Relaxed surfaces of PbSbPS (R3m)

Miller indices refer to the conventional cell with roughly a = 4.0 Å, c = 21.3 Å. A slab's termination, or an adsorbate's site, needn't be the most stable one. Unless it was free, the lattice is the bulk crystal's, which may come from another functional.

A (10-14) slab (5 P, 5 Pb, 5 S and 5 Sb atoms), relaxed in r2SCAN with the first 4 atoms held:
20
Lattice="4.0217 0 0 0 8.7559 0 0 0 26.5178" pbc="T T F"
Pb 0 0.086 13.146
Sb 0 4.514 13.115
S 2.011 1.952 13.349
P 2.011 6.244 13.402
Pb 0 4.665 7.363
S 2.011 6.452 7.522
Sb 0 0.362 7.608
P 2.011 2.033 7.669
S 0 8.62 10.102
Sb 2.011 2.476 10.243
P 0 4.196 10.219
Pb 2.011 6.638 10.313
Pb 2.011 2.188 16.257
S 0 4.111 16.289
Sb 2.011 6.615 16.313
P 0 8.363 16.271
Sb 0 0.145 18.923
S 2.011 6.238 18.873
Pb 0 4.362 19.015
P 2.011 1.771 19.073

A (1 0 -1 10) slab (7 P, 7 Pb, 7 S and 7 Sb atoms), relaxed in r2SCAN with the first 12 atoms held:
28
Lattice="4.0217 0 0 0 13.7798 0 0 0 26.2937" pbc="T T F"
S 0 0.935 10.962
P 2.011 7.77 11.048
Sb 0 6.084 11.53
Pb 2.011 12.943 11.579
S 2.011 3.87 12.839
P 0 10.705 12.924
Sb 2.011 9.019 13.406
Pb 0 2.097 13.455
S 0 6.804 14.715
P 2.011 13.639 14.8
Pb 2.011 5.032 15.331
Sb 0 11.953 15.282
S 0 8.84 7.373
P 2.011 2.032 7.644
Pb 2.011 7.184 7.962
Sb 0 0.495 8.26
P 0 4.925 9.233
S 2.011 11.816 9.174
Sb 2.011 3.336 9.841
Pb 0 10.061 9.776
P 0 2.72 16.386
S 2.011 9.76 16.524
Sb 2.011 1.13 17.064
Pb 0 7.934 17.163
P 2.011 5.615 18.348
S 0 12.727 18.291
Sb 0 4.027 18.712
Pb 2.011 11.107 18.926

A (10-17) slab (7 P, 7 Pb, 7 S and 7 Sb atoms), relaxed in r2SCAN with the first 12 atoms held:
28
Lattice="4.0217 0 0 -2.0108 11.0065 0 0 0 29.9503" pbc="T T F"
S 2.011 5.212 11.908
Pb 0 3.361 12.213
P 2.011 0.926 13.157
Sb 2.011 10.189 13.345
S 0 7.784 14.257
Pb 2.011 5.932 14.562
P 0 3.498 15.506
Sb 2.011 1.754 15.694
S 2.011 10.355 16.606
Pb 0 8.504 16.911
P 2.011 6.069 17.855
Sb 0 4.326 18.042
S 0 10.879 7.372
Pb 2.011 9.153 7.724
P 0 6.665 8.779
Sb 2.011 5.054 9.127
S 0 2.64 9.595
Pb 2.011 0.809 9.91
P 2.011 9.389 10.712
Sb 0 7.727 11.119
S 2.011 2.027 18.97
Pb 0 0.163 19.39
P 0 8.688 19.916
Sb 2.011 6.99 20.298
S 0 4.722 20.984
Pb 2.011 2.986 21.533
P 0 0.241 22.315
Sb 0 9.615 22.432

A (0001) slab (2 P, 2 Pb, 2 S and 2 Sb atoms), relaxed in r2SCAN with the first 4 atoms held:
8
Lattice="4.0217 0 0 -2.0108 3.4829 0 0 0 26.9704" pbc="T T F"
Pb 2.011 1.161 10.863
S 0 0 12.337
Sb 0 2.322 14.633
P 2.011 1.161 15.947
Sb 0 0 7.183
P 0 2.322 8.466
Pb 0 0 18.421
S 0 2.322 19.792
